Relaxed structures from a DFT study of interstitial H in amorphous In-Ga-Zn oxide (In:Ga:Zn = 2:1:1)

They can include metastable forms and reference structures, such as a clean host or a free molecule. Learned potentials proposed many of the starting structures, and made any amorphous part.

A periodic cell (Ga18HIn36O99Zn18, charge +1), relaxed in HSE06:
172
Lattice="13.1901 0 0 0 13.1901 0 0 0 13.1901" pbc="T T T"
O 13.014 12.891 0.044
O 1.974 1.343 0.109
O 6.488 4.042 0.074
In 7.11 2.076 0.182
O 4.396 6.444 0.213
O 11.014 1.728 0.349
O 1.265 10.331 0.322
O 2.849 4.225 0.354
Ga 9.336 4.887 0.524
O 10.042 11.419 0.477
In 5.691 11.682 0.594
O 11.148 4.956 0.688
In 9.81 9.465 0.681
Zn 4.727 4.445 0.787
O 4.728 2.298 1.034
Zn 7.123 7.326 0.982
O 11.823 8.844 1.127
Ga 1.955 2.909 1.174
O 8.711 3.226 1.227
O 0.142 3.287 1.163
O 4.004 10.094 1.212
O 1.999 6.996 1.449
In 3.867 7.955 1.581
Zn 12.417 1.604 1.674
In 0.606 11.863 1.685
O 8.273 5.828 1.832
H 3.395 10.444 1.909
Zn 9.838 1.808 1.964
O 8.497 8.514 1.955
O 7.143 1.077 2.075
O 7.105 11.332 2.107
O 4.516 12.842 2.078
Ga 5.317 1.27 2.405
O 5.808 7.891 2.487
In 11.976 4.598 2.569
In 7.477 4.06 2.732
O 9.775 0.046 2.783
O 5.516 4.648 2.838
Zn 6.95 9.536 2.825
Ga 8.01 12.773 2.847
O 13.163 0.352 2.914
O 2.451 2.515 2.883
O 2.163 11.333 2.917
O 11.23 2.722 3.04
Ga 12.074 9.107 2.973
O 12.426 10.907 3.001
In 9.124 7.029 3.411
In 1.673 6.71 3.483
O 3.064 8.345 3.487
Ga 3.643 12.203 3.566
O 0.489 4.974 3.681
O 10.798 5.887 3.731
O 0.002 7.962 3.834
Zn 1.339 1.373 3.99
O 5.187 1.974 4.048
In 3.821 3.611 3.995
In 5.343 6.49 3.995
O 10.518 8.61 3.998
In 11.445 12.601 3.952
O 3.424 5.63 4.242
O 4.703 10.842 4.248
O 8.322 3.01 4.261
O 7.429 9.789 4.688
Zn 1.266 11.549 4.718
O 7.562 12.963 4.654
O 2.67 0.039 4.764
Zn 10.259 2.737 4.754
O 7.424 6.625 4.753
Ga 3.709 9.353 4.842
Zn 9.362 9.736 5.101
In 11.857 7.098 5.221
In 6.815 2.001 5.315
O 10.344 11.335 5.308
O 10.716 0.905 5.446
O 4.794 7.928 5.529
O 0.623 2.163 5.572
In 0.281 4.164 5.604
In 6.261 11.45 5.559
O 12.937 12.256 5.635
O 2.342 10.251 5.699
O 3.22 2.971 5.919
O 11.452 3.724 5.958
O 5.979 3.903 6.092
In 6.927 8.417 6.221
In 9.183 12.919 6.218
O 5.261 0.035 6.331
O 0.267 6.113 6.304
Zn 12.437 1.101 6.394
Zn 7.366 5.301 6.448
In 3.35 0.91 6.588
O 10.43 6.476 6.619
O 12.124 8.739 6.795
In 11.908 10.834 6.799
O 8.854 9.073 6.943
O 7.827 1.322 6.997
O 5.586 9.973 6.987
Ga 4.423 3.753 7.081
O 8.763 4.157 7.092
Ga 10.507 4.735 7.137
O 7.688 11.771 7.207
In 4.256 7.232 7.444
O 6.505 6.813 7.479
Zn 0.519 7.597 7.529
In 2.147 10.528 7.686
Zn 10.241 7.932 7.799
O 2.359 8.272 7.772
O 10.438 11.941 7.942
In 6.393 0.045 8.049
O 3.921 5.259 7.991
O 2.509 12.729 7.995
O 4.486 2.174 8.08
O 12.705 1.117 8.292
O 0.171 10.922 8.412
In 8.279 2.684 8.523
In 8.759 10.464 8.568
O 11.229 4.424 8.83
Zn 0.642 12.925 8.875
O 9.99 1.632 8.977
In 5.334 10.065 9.044
Zn 7.102 7.288 9.314
O 4.617 8.146 9.274
O 10.557 9.298 9.307
Ga 10.12 13.059 9.382
In 11.88 2.536 9.518
O 9.055 6.985 9.452
O 3.122 10.42 9.517
O 6.713 1.386 9.636
O 0.402 7.901 9.567
O 7.258 9.34 9.624
O 5.456 12.091 9.569
Zn 12.515 9.666 9.712
Ga 5.006 2.19 9.841
O 8.089 4.155 9.859
Zn 4.241 5.311 9.916
O 8.602 12.137 9.867
In 2.573 8.305 10.01
In 3.336 12.438 10.14
In 9.877 5.141 10.337
O 5.123 3.781 10.631
Ga 9.997 8.089 10.631
O 5.931 6.412 10.659
O 1.317 12.803 10.684
O 3.825 1.171 10.757
O 11.011 0.155 10.989
O 3.13 6.48 10.965
O 11.217 6.754 10.999
Ga 13.019 6.774 10.979
In 7.13 12.877 11.117
O 13.139 2.235 11.242
O 10.697 3.294 11.268
In 6.885 4.742 11.391
Zn 7.355 9.409 11.644
O 12.223 10.053 11.624
O 0.435 5.188 11.668
Ga 10.179 1.611 11.944
Ga 4.854 7.415 11.858
O 3.537 8.897 11.878
Ga 0.759 0.771 11.976
O 8.414 1.238 12
O 9.173 8.817 12.04
O 8.752 5.5 12.135
O 0.782 7.767 12.212
O 6.779 11.127 12.17
In 11.451 11.853 12.35
O 3.711 11.965 12.358
In 12.368 3.762 12.538
O 5.947 0.416 12.73
O 6.283 8.246 12.742
In 3.923 0.957 12.808
In 2.112 6.017 12.803
Ga 2.958 10.36 12.782
Ga 13.123 9.142 12.991

A periodic cell (Ga18HIn36O99Zn18, charge +1), relaxed in r2SCAN:
172
Lattice="13.1901 0 0 0 13.1901 0 0 0 13.1901" pbc="T T T"
O 12.986 12.923 0.042
O 1.953 1.346 0.116
In 7.05 2.061 0.188
O 6.491 4.081 0.161
O 11.049 1.811 0.323
O 4.366 6.49 0.27
O 1.255 10.318 0.333
O 2.84 4.269 0.424
O 10.035 11.478 0.449
Ga 9.338 4.894 0.525
In 5.681 11.548 0.593
O 11.15 4.987 0.678
In 9.738 9.528 0.66
Zn 4.712 4.486 0.818
O 4.729 2.29 1.024
Zn 7.122 7.311 1.002
O 11.778 8.816 1.1
O 4.19 10.116 1.129
Ga 1.961 2.907 1.179
O 8.728 3.213 1.191
O 0.145 3.299 1.182
O 1.968 7.091 1.451
Zn 12.437 1.584 1.639
In 3.868 8.119 1.597
In 0.579 11.859 1.672
Zn 9.856 1.831 1.943
O 8.278 5.821 1.85
O 8.499 8.524 1.974
O 4.455 12.827 2.008
O 7.112 1.114 2.113
O 7.138 11.332 2.122
Ga 5.264 1.233 2.41
In 11.99 4.588 2.549
O 5.825 7.89 2.511
In 7.445 4.013 2.681
O 9.765 0.087 2.754
O 5.489 4.636 2.844
Zn 6.915 9.543 2.831
Ga 8.003 12.799 2.839
O 13.156 0.371 2.912
O 2.459 2.51 2.89
Ga 11.926 9.199 2.907
O 12.281 10.966 2.925
O 11.229 2.728 3.049
O 1.981 11.279 3.026
In 1.794 6.592 3.444
In 9.122 7.024 3.421
Ga 3.58 12.041 3.412
O 3.04 8.298 3.552
O 0.505 4.995 3.665
O 10.907 5.996 3.692
O 0.109 8.195 3.812
In 11.422 12.656 3.949
Zn 1.36 1.343 3.97
In 3.845 3.575 4.027
In 5.36 6.473 3.999
O 10.533 8.624 4.035
O 5.165 1.931 4.062
O 4.685 10.794 4.228
O 8.319 3.034 4.262
O 3.449 5.586 4.339
H 0.68 8.837 4.271
O 2.716 0.004 4.701
Zn 10.234 2.752 4.747
O 7.413 9.796 4.691
O 7.565 12.982 4.655
O 7.446 6.62 4.777
Zn 1.294 11.685 4.82
Ga 3.71 9.332 4.886
Zn 9.326 9.764 5.104
In 6.819 1.971 5.301
In 11.836 7.14 5.267
O 10.333 11.344 5.299
O 10.69 0.937 5.452
O 0.619 2.146 5.542
O 4.806 7.898 5.543
In 6.233 11.464 5.541
In 0.308 4.16 5.596
O 2.246 10.171 5.672
O 12.909 12.312 5.658
O 11.457 3.756 5.919
O 3.195 2.956 5.956
O 5.962 3.897 6.068
O 0.298 6.154 6.234
In 6.897 8.418 6.231
In 9.17 12.927 6.243
O 5.262 0.04 6.316
Zn 12.423 1.111 6.383
Zn 7.361 5.284 6.437
In 3.338 0.881 6.554
O 10.401 6.474 6.633
O 12.268 8.762 6.666
In 11.898 10.831 6.788
O 8.84 9.067 6.932
O 7.811 1.32 7.014
O 5.513 9.984 6.961
Ga 4.435 3.717 7.106
O 8.756 4.142 7.083
Ga 10.5 4.716 7.133
O 7.66 11.76 7.212
O 6.511 6.784 7.491
In 4.258 7.177 7.463
Zn 0.537 7.599 7.523
In 2.132 10.495 7.673
O 2.375 8.235 7.775
Zn 10.038 7.822 7.874
O 10.434 11.945 7.937
O 3.925 5.207 8.04
O 2.478 12.703 7.96
In 6.357 0.057 8.064
O 4.533 2.131 8.097
O 12.698 1.12 8.272
O 0.15 10.909 8.411
In 8.242 2.685 8.543
In 8.759 10.471 8.569
O 11.238 4.443 8.819
Zn 0.616 12.912 8.845
O 9.985 1.645 8.941
In 5.308 10.067 9.039
Zn 7.036 7.276 9.343
O 4.638 8.127 9.281
O 10.564 9.259 9.256
Ga 10.121 13.078 9.374
In 11.88 2.537 9.515
O 9.014 6.994 9.475
O 0.38 7.88 9.536
O 3.104 10.401 9.502
O 7.248 9.325 9.591
O 5.441 12.09 9.588
O 6.717 1.381 9.677
Zn 12.514 9.641 9.694
Ga 4.994 2.167 9.884
O 8.051 4.189 9.855
O 8.622 12.136 9.88
Zn 4.236 5.275 9.964
In 2.568 8.297 10.032
In 3.293 12.416 10.16
In 9.865 5.137 10.338
Ga 10.019 8.097 10.637
O 5.113 3.749 10.709
O 5.896 6.39 10.686
O 1.251 12.791 10.662
O 3.782 1.163 10.775
O 11.023 0.195 10.973
O 3.115 6.454 10.972
O 11.212 6.742 10.996
Ga 13.02 6.755 10.964
In 7.129 12.855 11.133
O 13.155 2.256 11.228
O 10.676 3.3 11.247
In 6.877 4.74 11.441
Zn 7.34 9.369 11.596
O 12.199 10.019 11.602
O 0.436 5.185 11.684
Ga 10.161 1.623 11.947
Ga 4.841 7.425 11.898
O 3.536 8.892 11.868
Ga 0.755 0.779 11.961
O 8.401 1.243 12.016
O 9.172 8.844 12.013
O 8.746 5.524 12.143
O 0.788 7.779 12.175
O 6.839 11.086 12.166
In 11.463 11.848 12.302
O 3.634 11.964 12.303
In 12.355 3.753 12.542
O 6.335 8.2 12.73
O 5.943 0.355 12.752
In 3.909 0.878 12.842
In 2.113 6.056 12.829
Ga 3.014 10.342 12.893
Ga 13.124 9.138 12.985

A periodic cell (Ga18HIn36O99Zn18, charge +1), relaxed in HSE06:
172
Lattice="13.1901 0 0 0 13.1901 0 0 0 13.1901" pbc="T T T"
O 13.021 12.896 0.03
O 1.97 1.369 0.095
O 6.474 4.053 0.096
In 7.05 2.061 0.186
O 11.03 1.751 0.343
O 4.369 6.506 0.268
O 2.84 4.285 0.422
O 1.265 10.315 0.35
Ga 9.317 4.88 0.523
O 10.047 11.441 0.459
In 5.686 11.554 0.6
O 11.131 4.964 0.677
In 9.76 9.499 0.654
Zn 4.721 4.484 0.805
O 4.727 2.277 1.025
Zn 7.111 7.317 1.001
O 11.783 8.822 1.115
O 4.207 10.101 1.101
Ga 1.963 2.918 1.167
O 8.698 3.214 1.208
O 0.144 3.31 1.172
O 1.992 7.086 1.448
In 3.867 8.124 1.6
Zn 12.422 1.626 1.679
In 0.578 11.864 1.682
Zn 9.838 1.819 1.943
O 8.277 5.811 1.857
O 8.509 8.513 1.965
O 4.474 12.821 2.027
O 7.125 1.093 2.094
O 7.134 11.33 2.122
Ga 5.287 1.227 2.401
In 11.967 4.614 2.544
O 5.817 7.891 2.512
In 7.461 4.017 2.718
O 9.766 0.077 2.779
O 5.516 4.636 2.842
Zn 6.936 9.539 2.831
Ga 8.006 12.788 2.842
O 13.15 0.377 2.916
O 2.452 2.535 2.882
Ga 11.927 9.204 2.919
O 12.291 10.967 2.932
O 11.208 2.759 3.036
O 1.988 11.318 3.028
In 1.8 6.586 3.422
In 9.118 7.026 3.413
Ga 3.587 12.059 3.43
O 3.031 8.3 3.551
O 0.472 5.032 3.658
O 10.894 6.011 3.702
O 0.101 8.188 3.811
Zn 1.37 1.361 3.978
O 5.199 1.945 4.043
In 3.856 3.564 4.012
In 5.362 6.475 3.986
O 10.526 8.626 4.032
In 11.43 12.648 3.955
O 4.678 10.807 4.249
O 8.309 3.018 4.278
O 3.461 5.577 4.288
H 0.671 8.816 4.28
O 2.728 0.021 4.718
Zn 10.236 2.739 4.749
O 7.416 9.79 4.694
O 7.566 12.967 4.656
O 7.44 6.621 4.761
Zn 1.309 11.694 4.833
Ga 3.703 9.336 4.88
Zn 9.331 9.763 5.122
In 6.814 1.965 5.322
In 11.826 7.154 5.278
O 10.345 11.341 5.312
O 10.697 0.924 5.453
O 0.593 2.194 5.518
O 4.793 7.895 5.536
In 6.241 11.461 5.54
In 0.261 4.187 5.577
O 2.265 10.186 5.692
O 12.912 12.311 5.661
O 3.222 2.931 5.927
O 11.432 3.768 5.922
O 5.966 3.876 6.094
O 0.273 6.154 6.241
In 6.888 8.419 6.219
In 9.177 12.919 6.227
O 5.298 0.045 6.337
Zn 12.437 1.123 6.382
Zn 7.345 5.278 6.449
In 3.377 0.872 6.567
O 12.297 8.79 6.637
O 10.43 6.477 6.662
In 11.907 10.842 6.795
O 8.821 9.059 6.94
O 7.833 1.31 7.012
O 5.539 9.984 6.954
Ga 4.417 3.717 7.098
O 8.75 4.153 7.108
Ga 10.493 4.717 7.149
O 7.683 11.749 7.193
O 6.505 6.798 7.477
In 4.252 7.185 7.451
Zn 0.534 7.609 7.526
In 2.122 10.503 7.684
O 2.376 8.239 7.779
Zn 9.977 7.798 7.896
O 3.914 5.221 8.01
O 10.433 11.934 7.951
O 2.489 12.702 7.95
In 6.408 0.023 8.072
O 4.485 2.142 8.094
O 12.711 1.144 8.273
O 0.151 10.913 8.414
In 8.26 2.673 8.541
In 8.759 10.468 8.566
O 11.22 4.419 8.834
Zn 0.639 12.936 8.838
O 9.989 1.636 8.967
In 5.313 10.069 9.019
Zn 7.008 7.294 9.339
O 4.644 8.134 9.254
O 10.545 9.248 9.268
Ga 10.105 13.066 9.382
In 11.876 2.53 9.526
O 8.99 6.975 9.493
O 3.118 10.406 9.486
O 0.394 7.891 9.557
O 7.245 9.34 9.592
O 5.444 12.08 9.572
O 6.711 1.376 9.652
Zn 12.503 9.646 9.707
O 8.577 12.154 9.843
Ga 4.992 2.161 9.86
O 8.073 4.148 9.873
Zn 4.208 5.28 9.948
In 2.586 8.298 10.012
In 3.308 12.411 10.162
In 9.862 5.118 10.354
O 5.116 3.757 10.644
Ga 10.004 8.077 10.639
O 1.282 12.82 10.649
O 5.878 6.391 10.682
O 3.815 1.146 10.776
O 10.99 0.164 10.99
O 3.097 6.463 10.965
O 11.21 6.73 10.97
Ga 13.018 6.759 10.972
In 7.127 12.865 11.143
O 13.135 2.243 11.238
O 10.686 3.291 11.272
In 6.865 4.739 11.403
Zn 7.349 9.392 11.605
O 12.21 10.04 11.62
O 0.434 5.187 11.685
Ga 4.841 7.431 11.9
O 3.525 8.894 11.85
Ga 0.766 0.778 11.962
O 8.395 1.245 12.019
Ga 10.159 1.613 11.957
O 9.177 8.834 12.018
O 8.735 5.503 12.14
O 0.752 7.759 12.215
O 6.837 11.107 12.174
In 11.467 11.856 12.333
O 3.626 11.967 12.303
In 12.365 3.759 12.539
O 6.342 8.196 12.711
O 5.942 0.357 12.758
In 3.916 0.878 12.834
In 2.115 6.063 12.825
Ga 3.015 10.341 12.887
Ga 13.128 9.149 12.996

A periodic cell (Ga18HIn36O99Zn18, charge +1), relaxed in r2SCAN:
172
Lattice="13.1901 0 0 0 13.1901 0 0 0 13.1901" pbc="T T T"
O 1.944 1.37 0.126
O 6.484 4.066 0.149
In 7.035 2.057 0.24
O 4.385 6.496 0.247
O 9.906 11.511 0.284
O 11.034 1.78 0.375
O 2.838 4.295 0.443
O 1.273 10.312 0.372
Ga 9.313 4.866 0.553
In 9.765 9.559 0.641
In 5.679 11.57 0.644
O 11.125 4.993 0.705
Zn 4.719 4.493 0.817
Zn 7.158 7.305 0.976
O 11.767 8.724 0.994
O 4.715 2.279 1.064
O 4.179 10.146 1.138
Ga 1.947 2.931 1.19
O 0.129 3.321 1.199
O 8.713 3.191 1.252
O 1.98 7.183 1.407
In 3.92 8.133 1.561
In 0.528 11.856 1.624
Zn 12.428 1.62 1.702
O 8.269 5.805 1.871
O 8.54 8.517 1.944
Zn 9.854 1.795 1.995
O 7.093 1.069 2.137
O 7.171 11.322 2.123
O 4.408 12.797 2.096
Ga 5.238 1.204 2.449
O 5.871 7.896 2.491
In 11.987 4.607 2.566
O 12.11 10.918 2.622
O 9.807 0.048 2.808
In 7.454 4.004 2.76
O 5.505 4.654 2.841
Ga 11.954 9.109 2.806
Zn 6.97 9.531 2.818
Ga 8.038 12.784 2.849
O 13.17 0.339 2.892
O 2.392 2.534 2.908
O 11.234 2.744 3.077
O 1.877 11.348 3.175
In 1.752 6.747 3.416
In 9.133 7.019 3.417
O 3.143 8.339 3.523
O 0.497 5.093 3.644
Ga 3.56 12.085 3.586
O 10.859 5.919 3.773
O 0.102 8.239 3.783
Zn 1.374 1.251 3.998
O 5.194 2.027 4.047
In 3.802 3.613 3.976
In 5.354 6.485 3.965
O 10.55 8.602 4.002
H 1.366 11.673 3.955
In 11.526 12.52 3.967
O 3.414 5.634 4.244
O 8.329 2.991 4.314
O 4.724 10.815 4.25
O 2.834 0.148 4.706
O 7.442 9.791 4.687
O 7.585 12.983 4.662
Zn 10.241 2.746 4.756
O 7.467 6.609 4.779
Ga 3.841 9.3 4.899
Zn 0.621 9.744 4.978
Zn 9.363 9.742 5.076
In 11.943 7.14 5.194
In 6.792 1.928 5.342
O 10.317 11.342 5.338
O 13.084 11.588 5.257
O 10.796 0.893 5.438
O 0.671 2.158 5.538
In 0.495 4.186 5.546
O 4.873 7.855 5.555
In 6.273 11.475 5.551
O 2.385 10.067 5.696
O 3.193 3.071 5.938
O 11.583 3.637 6.025
O 6.05 3.86 6.186
O 0.397 6.148 6.213
In 6.938 8.409 6.222
In 9.205 12.948 6.215
O 5.339 0.117 6.329
Zn 7.405 5.291 6.45
Zn 12.261 1.637 6.47
O 12.598 8.872 6.466
In 3.366 0.945 6.557
O 10.647 6.501 6.704
In 11.903 10.897 6.827
O 8.882 9.051 6.921
O 7.888 1.323 7.021
O 5.534 9.98 6.953
Ga 4.448 3.767 7.108
O 8.869 4.209 7.069
Ga 10.629 4.728 7.166
O 7.7 11.751 7.195
O 6.563 6.8 7.514
In 4.31 7.22 7.508
Zn 0.632 7.56 7.518
In 2.156 10.6 7.634
O 2.436 8.243 7.827
Zn 9.945 7.746 7.893
O 3.945 5.252 8.046
O 10.45 11.991 7.963
O 2.503 12.757 7.961
In 6.442 0.048 8.086
O 4.455 2.177 8.096
O 12.73 1.236 8.265
O 0.171 10.98 8.409
In 8.266 2.745 8.503
In 8.798 10.486 8.56
Zn 0.641 13.01 8.804
O 10.012 1.705 8.912
O 11.285 4.474 8.887
In 5.335 10.102 9.04
O 10.601 9.268 9.209
O 4.702 8.165 9.333
Zn 7.032 7.31 9.375
Ga 10.085 13.144 9.376
O 9.019 7.013 9.504
O 0.363 7.892 9.488
O 3.114 10.438 9.474
In 11.885 2.563 9.592
O 7.287 9.364 9.586
O 5.451 12.121 9.586
O 6.72 1.425 9.657
Zn 12.554 9.673 9.675
O 8.068 4.228 9.831
O 8.573 12.202 9.833
Ga 4.988 2.179 9.861
Zn 4.237 5.283 9.97
In 2.581 8.338 10.036
In 3.29 12.442 10.16
In 9.874 5.16 10.376
Ga 10.057 8.139 10.627
O 1.248 12.859 10.625
O 5.108 3.754 10.699
O 5.915 6.379 10.691
O 3.8 1.177 10.784
Ga 13.035 6.781 10.936
O 11.002 0.253 10.967
O 3.127 6.482 10.96
O 11.226 6.773 11.015
In 7.113 12.874 11.159
O 13.165 2.304 11.271
O 10.662 3.317 11.304
In 6.879 4.713 11.43
Zn 7.355 9.405 11.605
O 12.229 10.057 11.576
O 0.435 5.23 11.71
Ga 4.863 7.44 11.873
O 3.563 8.922 11.865
Ga 0.761 0.806 11.96
O 8.376 1.269 12.033
Ga 10.14 1.639 12.003
O 9.186 8.877 11.988
O 0.845 7.842 12.09
O 8.736 5.505 12.168
O 6.765 11.097 12.157
In 11.444 11.874 12.268
O 3.58 12 12.302
In 12.354 3.798 12.57
O 6.353 8.209 12.72
O 5.927 0.353 12.79
In 3.899 0.901 12.85
In 2.135 6.089 12.824
Ga 3.025 10.361 12.889
Ga 13.142 9.147 12.951
O 12.988 12.916 13.179

A periodic cell (Ga18HIn36O99Zn18, charge +1), relaxed in HSE06:
172
Lattice="13.1901 0 0 0 13.1901 0 0 0 13.1901" pbc="T T T"
O 1.963 1.393 0.102
O 6.468 4.041 0.095
In 7.032 2.053 0.235
O 4.383 6.513 0.247
O 9.939 11.464 0.325
O 11.005 1.699 0.394
O 2.837 4.308 0.436
O 1.283 10.316 0.389
Ga 9.296 4.851 0.549
In 9.781 9.517 0.627
O 11.11 4.967 0.697
In 5.691 11.573 0.65
Zn 4.724 4.492 0.805
Zn 7.144 7.31 0.977
O 11.772 8.732 1.012
O 4.721 2.264 1.057
O 4.201 10.131 1.105
Ga 1.949 2.941 1.177
O 0.125 3.324 1.183
O 8.686 3.191 1.261
O 2.002 7.173 1.411
In 3.917 8.138 1.567
In 0.53 11.86 1.637
Zn 12.414 1.645 1.722
O 8.271 5.794 1.876
O 8.545 8.502 1.936
Zn 9.834 1.783 1.996
O 7.106 1.05 2.117
O 7.162 11.319 2.132
O 4.427 12.792 2.113
Ga 5.26 1.2 2.44
O 5.86 7.895 2.492
In 11.966 4.626 2.554
O 12.14 10.917 2.648
O 9.805 0.041 2.839
In 7.461 4.008 2.78
O 5.524 4.657 2.841
Ga 11.953 9.113 2.819
Zn 6.99 9.524 2.82
O 13.166 0.345 2.896
O 2.396 2.555 2.894
Ga 8.039 12.773 2.854
O 11.215 2.77 3.063
O 1.887 11.38 3.181
In 1.752 6.749 3.405
In 9.128 7.017 3.41
O 3.136 8.342 3.523
O 0.467 5.124 3.627
Ga 3.567 12.105 3.599
O 10.857 5.942 3.767
O 0.094 8.241 3.796
Zn 1.383 1.279 4.003
O 5.231 2.041 4.026
In 3.812 3.603 3.971
In 5.349 6.488 3.955
O 10.539 8.604 3.999
H 1.374 11.685 3.961
In 11.532 12.516 3.974
O 3.421 5.627 4.206
O 8.32 2.985 4.319
O 4.706 10.83 4.285
O 2.845 0.169 4.715
O 7.444 9.786 4.69
O 7.584 12.973 4.665
Zn 10.24 2.732 4.753
O 7.46 6.611 4.764
Ga 3.828 9.303 4.899
Zn 0.61 9.748 4.995
Zn 9.366 9.746 5.094
In 11.927 7.159 5.2
O 10.326 11.345 5.349
O 13.077 11.594 5.271
O 10.804 0.887 5.447
In 6.793 1.928 5.356
O 0.649 2.223 5.507
In 0.422 4.225 5.521
O 4.862 7.854 5.55
In 6.282 11.472 5.552
O 2.377 10.05 5.721
O 3.239 3.034 5.917
O 11.553 3.65 6.028
O 6.058 3.839 6.211
O 0.368 6.16 6.21
In 6.93 8.409 6.211
In 9.209 12.945 6.201
O 5.368 0.115 6.347
Zn 12.271 1.659 6.47
Zn 7.392 5.287 6.457
O 12.579 8.886 6.475
In 3.406 0.934 6.562
O 10.654 6.503 6.717
In 11.905 10.911 6.837
O 8.864 9.047 6.928
O 5.562 9.979 6.944
O 7.907 1.318 7.017
Ga 4.445 3.756 7.108
O 8.859 4.215 7.094
Ga 10.613 4.734 7.181
O 7.72 11.747 7.182
O 6.558 6.811 7.498
In 4.304 7.215 7.493
Zn 0.623 7.57 7.527
In 2.142 10.62 7.638
O 2.437 8.223 7.831
Zn 9.923 7.741 7.898
O 2.512 12.76 7.947
O 3.946 5.254 8.023
O 10.448 11.98 7.976
In 6.482 0.025 8.093
O 4.428 2.178 8.101
O 12.74 1.265 8.266
O 0.17 10.988 8.41
In 8.283 2.732 8.503
In 8.794 10.482 8.557
Zn 0.664 13.042 8.798
O 10.013 1.692 8.943
O 11.264 4.454 8.897
In 5.34 10.101 9.015
O 10.585 9.263 9.222
O 4.71 8.17 9.3
Zn 7.013 7.322 9.366
O 3.127 10.442 9.447
Ga 10.074 13.129 9.388
O 9.005 6.994 9.506
O 0.377 7.91 9.515
O 6.72 1.416 9.637
In 11.877 2.559 9.6
O 7.283 9.374 9.585
O 5.457 12.107 9.569
Zn 12.544 9.684 9.694
Ga 4.994 2.171 9.846
O 8.541 12.21 9.809
O 8.088 4.186 9.852
Zn 4.217 5.286 9.958
In 2.605 8.336 10.008
In 3.307 12.435 10.159
In 9.869 5.145 10.388
O 5.113 3.759 10.648
Ga 10.04 8.118 10.619
O 1.282 12.891 10.61
O 5.9 6.38 10.686
O 3.837 1.157 10.785
Ga 13.033 6.792 10.949
O 10.972 0.221 10.986
O 3.117 6.492 10.957
O 11.224 6.763 10.99
In 7.112 12.877 11.165
O 13.144 2.291 11.277
O 10.672 3.309 11.329
In 6.869 4.715 11.401
Zn 7.358 9.421 11.608
O 12.24 10.085 11.599
O 0.439 5.234 11.706
O 3.55 8.926 11.84
Ga 4.859 7.444 11.875
Ga 0.775 0.807 11.959
O 8.368 1.269 12.034
Ga 10.136 1.631 12.01
O 9.188 8.863 11.984
O 0.811 7.823 12.137
O 8.726 5.487 12.164
O 6.782 11.115 12.173
In 11.446 11.886 12.309
O 3.572 12 12.295
In 12.371 3.811 12.559
O 6.357 8.203 12.701
O 5.927 0.348 12.793
In 3.907 0.896 12.842
In 2.138 6.099 12.822
Ga 3.028 10.36 12.88
Ga 13.145 9.164 12.964
O 13.026 12.895 13.17
